Relaxed structures: Fm-3m GeTe(100) on P63/mmc MoTe2(0001)

3 cells of GeTe(100) on 5 of MoTe2(0001), with [001] along [1-100]; the film is strained by +3.3% and −0.6% in the plane and +0.1% along its normal. The learned potential PET-MAD placed the film on the substrate, for up to three pairs of terminations. DFT then relaxed up to 6 Å on each side of the interface, with the rest of the substrate held and the rest of the film rigid, and the same atoms of each slab alone.

The strained slab of Fm-3m GeTe(100) alone (24 Ge and 24 Te atoms), relaxed in r2SCAN+rVV10:
48
Lattice="0 6.1415 0 -8.8645 -3.0708 0 0 0 34.56" pbc="T T F"
Te -3.091 0.525 6.835
Te -6.046 3.596 6.835
Te -0.136 3.595 6.835
Ge -5.954 0.842 7.025
Ge -0.045 0.842 7.025
Ge -2.999 3.913 7.024
Ge -3.014 0.785 9.663
Ge -5.969 3.856 9.662
Ge -0.059 3.856 9.663
Te -6.048 0.547 9.779
Te -0.139 0.546 9.779
Te -3.094 3.617 9.778
Ge -6.002 0.641 12.826
Te -3.047 0.641 12.826
Ge -0.093 0.641 12.826
Te -6.002 3.712 12.826
Ge -3.047 3.712 12.826
Te -0.093 3.712 12.826
Te -6.002 0.641 15.801
Ge -3.047 0.641 15.801
Te -0.093 0.641 15.801
Ge -6.002 3.712 15.801
Te -3.047 3.712 15.801
Ge -0.093 3.712 15.801
Ge -6.002 0.641 18.776
Te -3.047 0.641 18.776
Ge -0.093 0.641 18.776
Te -6.002 3.712 18.776
Ge -3.047 3.712 18.776
Te -0.093 3.712 18.776
Te -6.002 0.641 21.751
Ge -3.047 0.641 21.751
Te -0.093 0.641 21.751
Ge -6.002 3.712 21.751
Te -3.047 3.712 21.751
Ge -0.093 3.712 21.751
Te -2.997 0.513 24.804
Te -5.952 3.584 24.804
Te -0.043 3.584 24.804
Ge -6.049 0.746 24.913
Ge -0.14 0.746 24.913
Ge -3.094 3.817 24.913
Ge -3.128 0.805 27.576
Ge -6.083 3.876 27.576
Ge -0.173 3.876 27.576
Te -5.954 0.496 27.732
Te -0.044 0.496 27.732
Te -2.999 3.566 27.732
